Relaxed structures: CdIn4As4Se

Films of CdIn4As4Se with (11-20) faces were cut to different thicknesses. Each has the bulk's composition, and bare surfaces. Indices refer to the conventional cell of the ordered crystal (R3m). The in-plane lattice was held at the bulk's, and all atoms relaxed.

CdIn4As4Se (R3m), relaxed in HSE06 (our DFT code):
{"group": "R3m", "cell": {"a": 4.321, "c": 53.086}, "sites": [["As", "3a", 0, 0, 0.1512], ["As", "3a", 0, 0, 0.5509], ["As", "3a", 0, 0, 0.7514], ["As", "3a", 0, 0, 0.9507], ["Cd", "3a", 0, 0, 0.9998], ["In", "3a", 0, 0, 0.2013], ["In", "3a", 0, 0, 0.402], ["In", "3a", 0, 0, 0.6011], ["In", "3a", 0, 0, 0.8016], ["Se", "3a", 0, 0, 0.3526]]}

CdIn4As4Se (R3m), relaxed in SOGGA (VASP):
{"group": "R3m", "cell": {"a": 4.29, "c": 52.63}, "sites": [["As", "3a", 0, 0, 0.1512], ["As", "3a", 0, 0, 0.5511], ["As", "3a", 0, 0, 0.7513], ["As", "3a", 0, 0, 0.9509], ["Cd", "3a", 0, 0, 0], ["In", "3a", 0, 0, 0.2014], ["In", "3a", 0, 0, 0.4019], ["In", "3a", 0, 0, 0.6013], ["In", "3a", 0, 0, 0.8015], ["Se", "3a", 0, 0, 0.3522]]}

CdIn4As4Se (R3m), relaxed in r2SCAN+rVV10 (our DFT code):
{"group": "R3m", "cell": {"a": 4.3, "c": 52.829}, "sites": [["As", "3a", 0, 0, 0.0492], ["As", "3a", 0, 0, 0.2487], ["As", "3a", 0, 0, 0.449], ["As", "3a", 0, 0, 0.8488], ["Cd", "3a", 0, 0, 0.0002], ["In", "3a", 0, 0, 0.1985], ["In", "3a", 0, 0, 0.3988], ["In", "3a", 0, 0, 0.598], ["In", "3a", 0, 0, 0.7986], ["Se", "3a", 0, 0, 0.6476]]}

CdIn4As4Se (R3m), relaxed in LDA (SIESTA):
{"group": "R3m", "cell": {"a": 4.281, "c": 52.493}, "sites": [["As", "3a", 0, 0, 0.1512], ["As", "3a", 0, 0, 0.5512], ["As", "3a", 0, 0, 0.7512], ["As", "3a", 0, 0, 0.951], ["Cd", "3a", 0, 0, 0.9999], ["In", "3a", 0, 0, 0.2015], ["In", "3a", 0, 0, 0.4017], ["In", "3a", 0, 0, 0.6015], ["In", "3a", 0, 0, 0.8015], ["Se", "3a", 0, 0, 0.3518]]}

The (11-20) surface of CdIn4As4Se (R3m), 4.3 Å film, relaxed in HSE06 (our DFT code):
20
Lattice="17.8704 0.0036 0 -1.0465 7.4114 0 0 0 15.1515" pbc="T T F"
As 11.749 0.218 6.22
As 4.432 1.765 6.19
As 14.869 3.155 6.206
As 7.567 4.69 6.226
Se 0.362 6.094 6.37
In 6.766 2.421 7.245
Cd 17.163 3.77 7.219
In 14.086 0.889 7.254
In 9.9 5.371 7.259
In 2.616 6.943 7.286
Cd 17.686 0.064 7.933
In 10.424 1.665 7.892
In 3.14 3.238 7.866
In 13.563 4.595 7.897
In 6.243 6.127 7.907
Se 0.885 2.388 8.782
As 8.09 0.984 8.925
As 11.226 3.924 8.931
As 14.345 6.86 8.945
As 3.909 5.471 8.962

The (11-20) surface of CdIn4As4Se (R3m), 4.3 Å film, relaxed in PBEsol (our DFT code):
20
Lattice="17.7682 -0.0001 0 -1.042 7.3796 0 0 0 15.1515" pbc="T T F"
As 11.69 0.221 6.21
As 4.405 1.749 6.177
As 14.798 3.146 6.197
As 7.526 4.665 6.215
Se 0.346 6.046 6.368
Cd 17.063 3.746 7.241
In 14.011 0.895 7.268
In 6.721 2.411 7.259
In 9.841 5.356 7.274
In 2.591 6.911 7.301
Cd 17.584 0.056 7.911
In 10.362 1.666 7.878
In 3.112 3.221 7.851
In 13.49 4.585 7.884
In 6.2 6.101 7.893
Se 0.867 2.356 8.783
As 8.047 0.976 8.936
As 11.169 3.91 8.942
As 3.884 5.438 8.974
As 14.277 6.835 8.955

The (11-20) surface of CdIn4As4Se (R3m), 4.3 Å film, relaxed in r2SCAN (our DFT code):
20
Lattice="17.8654 0.0037 0 -1.0461 7.409 0 0 0 15.1515" pbc="T T F"
As 11.748 0.221 6.22
As 4.43 1.764 6.187
As 14.871 3.155 6.208
As 7.565 4.69 6.226
Se 0.365 6.076 6.367
In 6.761 2.424 7.247
Cd 17.154 3.762 7.235
In 14.084 0.892 7.257
In 9.896 5.375 7.263
In 2.612 6.946 7.293
Cd 17.677 0.057 7.916
In 10.419 1.67 7.889
In 3.136 3.241 7.858
In 13.561 4.597 7.895
In 6.238 6.129 7.904
Se 0.888 2.372 8.784
As 8.088 0.986 8.926
As 11.225 3.926 8.931
As 14.348 6.859 8.944
As 3.907 5.469 8.965

The (11-20) surface of CdIn4As4Se (R3m), 4.3 Å film, relaxed in SOGGA (VASP):
20
Lattice="17.7175 0 0 -1.039 7.3583 0 0 0 15.1515" pbc="T T F"
As 11.656 0.219 6.208
As 4.397 1.745 6.175
As 14.756 3.128 6.195
As 7.506 4.652 6.212
Se 0.353 6.022 6.364
In 13.965 0.891 7.281
In 6.7 2.411 7.271
Cd 17.013 3.735 7.254
In 9.808 5.346 7.285
In 2.585 6.896 7.309
In 3.104 3.217 7.843
Cd 17.532 0.056 7.898
In 10.328 1.666 7.867
In 13.445 4.57 7.871
In 6.18 6.091 7.881
Se 0.873 2.343 8.788
As 8.026 0.973 8.94
As 11.136 3.898 8.944
As 3.877 5.424 8.977
As 14.236 6.807 8.957

The (11-20) surface of CdIn4As4Se (R3m), 4.3 Å film, relaxed in LDA (SIESTA):
20
Lattice="17.6715 -0.0011 0 -1.0368 7.3425 0 0 0 15.1515" pbc="T T F"
As 11.637 0.218 6.206
As 4.375 1.733 6.172
As 14.731 3.135 6.191
As 7.487 4.643 6.213
Se 0.34 5.992 6.343
In 13.943 0.899 7.277
In 6.675 2.404 7.269
Cd 16.966 3.725 7.281
In 9.789 5.333 7.286
In 2.561 6.88 7.321
In 3.079 3.209 7.831
Cd 17.485 0.054 7.871
In 10.307 1.662 7.866
In 13.425 4.57 7.875
In 6.157 6.076 7.882
Se 0.859 2.321 8.809
As 8.005 0.972 8.938
As 11.119 3.889 8.945
As 3.857 5.404 8.98
As 14.213 6.806 8.96

The (11-20) surface of CdIn4As4Se (R3m), 6.5 Å film, relaxed in HSE06 (our DFT code):
30
Lattice="17.8704 0.0036 0 -1.0465 7.4114 0 0 0 17.3031" pbc="T T F"
As 4.259 1.921 6.238
As 14.674 3.372 6.241
As 7.395 4.868 6.239
As 11.584 0.408 6.251
Se 0.233 6.239 6.374
In 14.09 0.919 6.887
In 6.772 2.417 6.875
Cd 17.142 3.789 6.863
In 9.899 5.37 6.877
In 2.657 6.883 6.887
As 8.087 0.972 8.652
In 10.761 1.301 8.652
Se 0.792 2.475 8.652
In 3.429 2.768 8.652
As 11.214 3.937 8.652
In 13.893 4.245 8.652
As 3.921 5.4 8.652
In 6.589 5.745 8.652
As 14.387 6.885 8.652
Cd -0.868 7.256 8.652
In 14.09 0.919 10.416
In 6.772 2.417 10.428
Cd 17.142 3.789 10.44
In 9.899 5.37 10.426
In 2.657 6.883 10.416
Se 0.233 6.239 10.929
As 11.584 0.408 11.052
As 4.259 1.921 11.065
As 14.674 3.372 11.063
As 7.395 4.868 11.064

The (11-20) surface of CdIn4As4Se (R3m), 6.5 Å film, relaxed in PBEsol (our DFT code):
30
Lattice="17.7682 -0.0001 0 -1.042 7.3796 0 0 0 17.3031" pbc="T T F"
As 11.52 0.415 6.247
As 4.219 1.918 6.233
As 14.593 3.365 6.239
As 7.342 4.855 6.233
Se 0.208 6.21 6.383
In 14.02 0.917 6.908
In 6.724 2.41 6.894
Cd 17.028 3.787 6.923
In 9.836 5.353 6.894
In 2.635 6.854 6.91
As 8.054 0.96 8.652
In 10.722 1.279 8.652
Se 0.776 2.445 8.652
In 3.413 2.733 8.652
As 11.159 3.914 8.652
In 13.826 4.21 8.652
As 3.907 5.359 8.652
In 6.567 5.704 8.652
As 14.331 6.843 8.652
Cd -0.838 7.205 8.652
In 14.02 0.917 10.395
In 6.724 2.41 10.409
Cd 17.028 3.787 10.38
In 9.836 5.353 10.409
In 2.635 6.854 10.393
Se 0.208 6.21 10.92
As 11.52 0.415 11.056
As 4.219 1.918 11.07
As 14.593 3.365 11.064
As 7.342 4.855 11.07

The (11-20) surface of CdIn4As4Se (R3m), 6.5 Å film, relaxed in r2SCAN (our DFT code):
30
Lattice="17.8654 0.0037 0 -1.0461 7.409 0 0 0 17.3031" pbc="T T F"
As 11.583 0.412 6.249
As 4.257 1.919 6.234
As 14.67 3.376 6.24
As 7.39 4.87 6.235
Se 0.23 6.232 6.374
In 14.089 0.922 6.886
In 6.769 2.417 6.872
Cd 17.124 3.793 6.888
In 9.894 5.372 6.874
In 2.659 6.879 6.887
As 8.089 0.972 8.652
In 10.764 1.3 8.652
Se 0.793 2.465 8.652
In 3.433 2.76 8.652
As 11.209 3.938 8.652
In 13.888 4.245 8.652
As 3.924 5.393 8.652
In 6.591 5.741 8.652
As 14.39 6.884 8.652
Cd -0.863 7.241 8.652
In 14.089 0.922 10.417
In 6.769 2.417 10.431
Cd 17.124 3.793 10.415
In 9.894 5.372 10.429
In 2.659 6.879 10.416
Se 0.23 6.232 10.929
As 11.583 0.412 11.054
As 4.257 1.919 11.069
As 14.67 3.376 11.063
As 7.39 4.87 11.068

The (11-20) surface of CdIn4As4Se (R3m), 6.5 Å film, relaxed in SOGGA (VASP):
30
Lattice="17.7175 0 0 -1.039 7.3583 0 0 0 17.3031" pbc="T T F"
As 11.485 0.415 6.249
As 4.207 1.919 6.234
As 14.542 3.354 6.24
As 7.317 4.846 6.234
Se 0.214 6.192 6.382
In 13.977 0.913 6.924
In 6.704 2.41 6.911
Cd 16.972 3.779 6.937
In 9.803 5.341 6.91
In 2.632 6.841 6.923
As 8.035 0.954 8.652
In 10.696 1.267 8.652
Se 0.778 2.434 8.652
In 3.409 2.72 8.652
As 11.125 3.896 8.652
In 13.785 4.189 8.652
As 3.901 5.34 8.652
In 6.553 5.683 8.652
As 14.295 6.815 8.652
Cd -0.825 7.175 8.652
In 13.977 0.913 10.379
In 6.704 2.41 10.392
Cd 16.972 3.779 10.367
In 9.803 5.341 10.393
In 2.632 6.841 10.38
Se 0.214 6.192 10.921
As 11.485 0.415 11.054
As 4.207 1.919 11.069
As 14.542 3.354 11.063
As 7.317 4.846 11.069

The (11-20) surface of CdIn4As4Se (R3m), 6.5 Å film, relaxed in LDA (SIESTA):
30
Lattice="17.6715 -0.0011 0 -1.0368 7.3425 0 0 0 17.3031" pbc="T T F"
As 11.462 0.423 6.248
As 4.187 1.909 6.236
As 14.512 3.364 6.241
As 7.294 4.839 6.235
Se 0.18 6.189 6.381
In 13.959 0.916 6.906
In 6.69 2.392 6.893
In 9.788 5.325 6.891
In 2.615 6.81 6.914
Cd 16.933 3.769 6.951
As 8.018 0.952 8.652
In 10.676 1.267 8.652
Se 0.773 2.411 8.652
In 3.404 2.71 8.652
As 11.101 3.893 8.652
In 13.755 4.181 8.652
As 3.888 5.324 8.652
In 6.537 5.671 8.652
As 14.254 6.802 8.652
Cd -0.841 7.151 8.652
In 13.959 0.916 10.397
In 6.69 2.392 10.411
Cd 16.933 3.769 10.353
In 9.788 5.325 10.412
In 2.615 6.81 10.389
Se 0.18 6.189 10.922
As 11.462 0.423 11.055
As 4.187 1.909 11.067
As 14.512 3.364 11.062
As 7.294 4.839 11.068

The (11-20) surface of CdIn4As4Se (R3m), 8.6 Å film, relaxed in HSE06 (our DFT code):
40
Lattice="17.8704 0.0036 0 -1.0465 7.4114 0 0 0 19.4546" pbc="T T F"
As 11.591 0.392 6.214
As 4.267 1.911 6.186
As 14.688 3.354 6.199
As 7.407 4.861 6.223
Se 0.239 6.233 6.332
In 14.042 0.96 7.007
In 6.722 2.463 6.995
Cd 17.107 3.824 6.974
In 9.864 5.413 7.015
In 2.605 6.943 7.032
In 10.68 1.388 8.489
In 3.346 2.884 8.466
In 13.831 4.339 8.495
In 6.496 5.836 8.509
Cd -0.952 7.315 8.456
As 8.04 1.023 8.716
Se 0.75 2.512 8.723
As 11.186 3.98 8.74
As 14.339 6.939 8.721
As 3.857 5.471 8.761
As 11.709 0.275 10.715
As 4.38 1.765 10.694
As 14.862 3.233 10.734
As 7.517 4.729 10.739
Se 0.227 6.217 10.731
In 7.019 2.131 10.946
In 14.355 0.633 10.96
Cd -0.429 3.61 10.998
In 10.157 5.093 10.965
In 2.823 6.59 10.989
In 10.388 1.707 12.439
In 3.128 3.238 12.423
In 13.519 4.665 12.447
Cd 17.63 0.118 12.48
In 6.199 6.169 12.459
Se 0.762 2.528 13.123
As 7.93 1.155 13.231
As 11.068 4.097 13.241
As 3.744 5.616 13.269
As 14.165 7.06 13.255

The (11-20) surface of CdIn4As4Se (R3m), 8.6 Å film, relaxed in PBEsol (our DFT code):
40
Lattice="17.7682 -0.0001 0 -1.042 7.3796 0 0 0 19.4546" pbc="T T F"
As 11.532 0.394 6.211
As 4.228 1.903 6.18
As 14.613 3.346 6.204
As 7.357 4.846 6.224
Se 0.217 6.197 6.352
In 13.969 0.962 7.039
In 6.668 2.46 7.021
Cd 16.992 3.819 7.042
In 9.802 5.397 7.045
In 2.579 6.919 7.07
In 10.628 1.377 8.486
In 3.321 2.862 8.462
In 13.763 4.315 8.498
In 6.463 5.805 8.513
Cd -0.931 7.27 8.471
As 8 1.015 8.722
Se 0.731 2.482 8.741
As 14.276 6.904 8.735
As 11.131 3.96 8.754
As 3.836 5.437 8.781
As 11.652 0.27 10.701
As 4.357 1.747 10.674
As 14.797 3.215 10.719
As 7.479 4.705 10.733
Se 0.21 6.172 10.714
In 6.984 2.115 10.941
In 14.284 0.626 10.956
Cd -0.41 3.58 10.983
In 10.107 5.067 10.969
In 2.8 6.552 10.993
Cd 17.513 0.129 12.412
In 10.323 1.707 12.409
In 3.1 3.229 12.385
In 13.448 4.652 12.416
In 6.147 6.15 12.433
Se 0.738 2.507 13.102
As 7.878 1.157 13.231
As 11.011 4.083 13.243
As 3.707 5.593 13.275
As 14.092 7.035 13.251

The (11-20) surface of CdIn4As4Se (R3m), 8.6 Å film, relaxed in r2SCAN (our DFT code):
40
Lattice="17.8654 0.0037 0 -1.0461 7.409 0 0 0 19.4546" pbc="T T F"
As 11.589 0.396 6.21
As 4.262 1.911 6.182
As 14.687 3.359 6.201
As 7.403 4.863 6.22
Se 0.235 6.224 6.332
In 14.04 0.964 7.006
In 6.718 2.464 6.991
Cd 17.09 3.826 7.005
In 9.861 5.415 7.013
In 2.602 6.943 7.034
In 10.679 1.388 8.488
In 3.349 2.88 8.466
In 13.828 4.34 8.496
In 6.497 5.833 8.51
Cd -0.95 7.301 8.46
As 8.04 1.023 8.712
Se 0.751 2.5 8.73
As 11.183 3.981 8.739
As 14.339 6.939 8.72
As 3.858 5.467 8.76
As 11.706 0.277 10.715
As 4.381 1.762 10.694
As 14.862 3.235 10.734
As 7.517 4.728 10.742
Se 0.228 6.205 10.724
In 7.02 2.129 10.945
In 14.352 0.635 10.958
Cd -0.427 3.597 10.995
In 10.156 5.093 10.966
In 2.826 6.584 10.989
Cd 17.613 0.122 12.45
In 10.384 1.71 12.441
In 3.125 3.238 12.42
In 13.517 4.669 12.448
In 6.195 6.169 12.463
Se 0.758 2.519 13.122
As 7.926 1.158 13.234
As 11.066 4.1 13.244
As 3.738 5.615 13.273
As 14.164 7.064 13.254

The (11-20) surface of CdIn4As4Se (R3m), 8.6 Å film, relaxed in SOGGA (VASP):
40
Lattice="17.7175 0 0 -1.039 7.3583 0 0 0 19.4546" pbc="T T F"
As 11.498 0.39 6.214
As 4.217 1.901 6.18
As 14.566 3.335 6.207
As 7.337 4.832 6.227
Se 0.225 6.177 6.352
In 6.643 2.458 7.047
In 13.922 0.964 7.064
Cd 16.936 3.814 7.069
In 9.769 5.386 7.072
In 2.57 6.911 7.096
In 10.598 1.369 8.484
In 3.315 2.858 8.457
In 13.723 4.299 8.499
In 6.446 5.784 8.513
Cd -0.924 7.244 8.468
As 7.979 1.008 8.731
As 14.237 6.88 8.743
Se 0.735 2.472 8.751
As 11.1 3.943 8.765
As 3.829 5.423 8.794
As 11.619 0.264 10.689
As 4.348 1.744 10.661
As 14.756 3.201 10.711
As 7.459 4.687 10.724
Se 0.215 6.151 10.703
In 6.966 2.105 10.941
In 14.242 0.62 10.955
Cd -0.404 3.565 10.986
In 10.078 5.048 10.97
In 2.796 6.538 10.997
Cd 17.456 0.134 12.386
In 10.288 1.707 12.383
In 3.09 3.232 12.359
In 13.403 4.643 12.391
In 6.124 6.138 12.408
Se 0.744 2.498 13.102
As 7.857 1.153 13.227
As 10.979 4.069 13.24
As 14.046 7.014 13.248
As 3.697 5.58 13.275

The (11-20) surface of CdIn4As4Se (R3m), 8.6 Å film, relaxed in r2SCAN+rVV10 (our DFT code):
40
Lattice="17.784 0.0036 0 -1.0414 7.3753 0 0 0 19.4546" pbc="T T F"
As 11.534 0.398 6.209
As 4.238 1.905 6.18
As 14.619 3.351 6.203
As 7.367 4.845 6.22
Se 0.233 6.191 6.335
In 13.976 0.964 7.017
In 6.685 2.455 7.001
Cd 17.01 3.806 7.032
In 9.816 5.391 7.024
In 2.59 6.913 7.049
In 10.632 1.38 8.486
In 3.336 2.866 8.464
In 13.766 4.32 8.497
In 6.47 5.803 8.51
Cd -0.942 7.262 8.458
As 8.004 1.018 8.719
Se 0.749 2.483 8.745
As 11.132 3.963 8.749
As 14.275 6.909 8.728
As 3.842 5.441 8.771
As 11.653 0.275 10.706
As 4.363 1.753 10.684
As 14.796 3.221 10.726
As 7.483 4.705 10.736
Se 0.228 6.17 10.709
In 6.991 2.116 10.944
In 14.287 0.632 10.957
Cd -0.422 3.574 10.996
In 10.112 5.067 10.968
In 2.816 6.553 10.991
Cd 17.53 0.119 12.423
In 10.337 1.704 12.43
In 3.111 3.225 12.406
In 13.455 4.651 12.437
In 6.164 6.142 12.453
Se 0.754 2.503 13.12
As 7.887 1.157 13.235
As 11.013 4.085 13.246
As 3.717 5.593 13.275
As 14.098 7.038 13.252

The (11-20) surface of CdIn4As4Se (R3m), 8.6 Å film, relaxed in LDA (SIESTA):
40
Lattice="17.6715 -0.0011 0 -1.0368 7.3425 0 0 0 19.4546" pbc="T T F"
As 11.469 0.404 6.212
As 4.189 1.896 6.188
As 14.546 3.35 6.21
As 7.313 4.83 6.227
Se 0.193 6.164 6.344
In 13.903 0.969 7.033
In 6.63 2.446 7.019
In 9.757 5.371 7.041
Cd 16.904 3.803 7.097
In 2.554 6.877 7.078
In 10.579 1.366 8.491
In 3.306 2.84 8.473
In 13.694 4.293 8.501
In 6.435 5.77 8.52
Cd -0.939 7.221 8.467
As 7.96 1.008 8.722
As 14.192 6.871 8.739
Se 0.723 2.45 8.779
As 11.075 3.939 8.757
As 3.818 5.404 8.783
As 11.594 0.268 10.697
As 4.337 1.733 10.672
As 14.711 3.2 10.716
As 7.442 4.679 10.732
Se 0.204 6.121 10.675
In 6.953 2.098 10.934
In 14.213 0.621 10.954
Cd -0.421 3.55 10.988
In 10.06 5.037 10.963
In 2.788 6.511 10.982
Cd 17.423 0.131 12.358
In 10.275 1.699 12.413
In 3.072 3.206 12.377
In 13.385 4.64 12.422
In 6.112 6.117 12.436
Se 0.711 2.493 13.111
As 7.831 1.159 13.228
As 10.95 4.075 13.242
As 14.028 7.021 13.245
As 3.671 5.567 13.267
